Relaxed surfaces of Ca7Pb3O2 (Cmmm)

Miller indices refer to the conventional cell with roughly a = 4.9 Å, b = 25.0 Å, c = 4.9 Å. A slab's termination, or an adsorbate's site, needn't be the most stable one. Unless it was free, the lattice is the bulk crystal's, which may come from another functional.

A (010) slab with H added as an adsorbate (14 Ca, 1 H, 4 O and 6 Pb atoms), relaxed in r2SCAN with the first 14 atoms held:
25
Lattice="4.781 4.8713 0 -4.781 4.8713 0 0 0 24.8435" pbc="T T F"
Ca 0 0 6.236
Ca 0 4.871 6.236
Pb -2.391 2.436 6.493
Pb 2.391 2.436 6.493
Ca -2.391 4.871 8.742
Ca 2.391 4.871 8.742
O 0 0 8.765
Ca 0 2.436 8.752
O 0 4.871 8.765
Ca 0 7.307 8.752
Ca 0 0 11.172
Pb -2.391 2.436 11.172
Pb 2.391 2.436 11.172
Ca 0 4.871 11.172
O -0.008 0.037 13.607
Ca 0 2.436 13.556
O -0.008 4.834 13.607
Ca -2.398 4.873 13.612
Ca 2.383 4.869 13.612
Ca 0.016 7.307 13.587
H -0.659 2.436 15.769
Pb -2.277 7.307 15.848
Ca -0.001 0.122 16.117
Ca -0.001 4.749 16.117
Pb 2.166 7.307 16.115

A (010) slab with H added as an adsorbate (14 Ca, 1 H, 4 O and 6 Pb atoms), relaxed in r2SCAN with the first 14 atoms held:
25
Lattice="4.781 4.8713 0 -4.781 4.8713 0 0 0 24.8435" pbc="T T F"
Ca 0 0 6.236
Ca 0 4.871 6.236
Pb -2.391 2.436 6.493
Pb 2.391 2.436 6.493
Ca -2.391 4.871 8.742
Ca 2.391 4.871 8.742
O 0 0 8.765
Ca 0 2.436 8.752
O 0 4.871 8.765
Ca 0 7.307 8.752
Ca 0 0 11.172
Pb -2.391 2.436 11.172
Pb 2.391 2.436 11.172
Ca 0 4.871 11.172
Ca 0.009 2.437 13.553
Ca -2.389 4.883 13.565
O 0.011 4.885 13.602
Ca 2.39 4.859 13.621
O 4.775 4.867 13.587
Ca -0.009 7.308 13.611
Pb 2.365 2.412 15.815
Pb 2.339 7.259 15.81
Ca -0.089 4.779 16.115
Ca 4.779 4.871 16.056
H -1.767 3.034 17.383

A (010) slab (14 Ca, 4 O and 6 Pb atoms), relaxed in r2SCAN with the first 14 atoms held:
24
Lattice="4.781 4.8713 0 -4.781 4.8713 0 0 0 24.8435" pbc="T T F"
Ca 0 0 6.236
Ca 0 4.871 6.236
Pb -2.391 2.436 6.493
Pb 2.391 2.436 6.493
Ca -2.391 4.871 8.742
Ca 2.391 4.871 8.742
O 0 0 8.765
Ca 0 2.436 8.752
O 0 4.871 8.765
Ca 0 7.307 8.752
Ca 0 0 11.172
Pb -2.391 2.436 11.172
Pb 2.391 2.436 11.172
Ca 0 4.871 11.172
Ca -0.001 2.436 13.588
Ca -2.39 4.871 13.598
O 0 4.872 13.577
Ca 2.391 4.872 13.598
O 4.781 4.87 13.577
Ca 0.001 7.307 13.587
Pb -2.39 2.436 15.855
Pb 2.39 2.436 15.852
Ca 0 -0.001 16.114
Ca 0 4.872 16.114
